Trigonal SnSiBi2Te6 from first principles

This crystal was built from GeBiTe3 (P-31m; itself a constructed crystal) by replacing Ge by Sn, then replacing 50% of the Sn by Si in an ordered pattern.

The geometry is from r2SCAN+rVV10 (VASP, 450 eV cutoff) under symmetry constraints. Single-point runs followed with the hybrid HSE06 (PySCF) and mBJ (VASP). Values from rev-vdW-DF2 (Quantum ESPRESSO) follow a separate relaxation.

Computing times, on virtual CPUs of a shared Intel Xeon server
Method | k-points | One run
r2SCAN+rVV10 (VASP) | 4×4×4 | not given
rev-vdW-DF2 (Quantum ESPRESSO) | 4×4×4 | 4.5 min on 8 CPUs
mBJ (VASP) | 4×4×4 | not given
TASK (VASP) | 4×4×4 | not given
revPBE0 (VASP) | 2×2×2 | not given
HSE06 (PySCF) | 2×2×2 | not given
One run is the wall time to compute the 10-atom cell from scratch, at fixed geometry with those k-points, plus any analysis of its bands, orbitals and charges, which differs between methods.

Spin-orbit coupling is left out of the properties listed below, though the crystal holds Bi and Te.

Trigonal, P31m (No. 157), with a = 7.411 Å, c = 7.349 Å
Si 1a (0, 0, 0.178)
Sn 1a (0, 0, 0.833)
Te 3c (0, 0.3261, 0.275), 3c (0, 0.6430, 0.721)
Bi 2b (1/3, 2/3, 0.000)

Bi has 6 Te at 3.15 to 3.21 Å.

Band gap (eV): r2SCAN+rVV10 gives 0.62, HSE06 gives 0.79, rev-vdW-DF2 gives 0.17, mBJ gives 0.74
Formation energy (eV/atom): r2SCAN+rVV10 gives −0.204, rev-vdW-DF2 gives −0.149
Volume per atom (Å³): r2SCAN+rVV10 gives 34.95, rev-vdW-DF2 gives 34.62
Harmonic-mean hole mass (m_e): r2SCAN+rVV10 gives 0.36, mBJ gives 0.43

In r2SCAN+rVV10 the gap is direct; the valence edge is mainly Te p; the conduction edge is mainly Bi p, Te s and Te p. revPBE0 typically makes a semiconductor's gap 0.6 eV too wide. The hybrid revPBE0 in the program VASP disagrees on the band gap, giving 1.51 eV. TASK in the program VASP disagrees on the band gap, giving 1.04 eV.

Its r2SCAN+rVV10 energy of mixing from SnBiTe3 and SiBiTe3 in the P-31m structure is +6 meV/atom.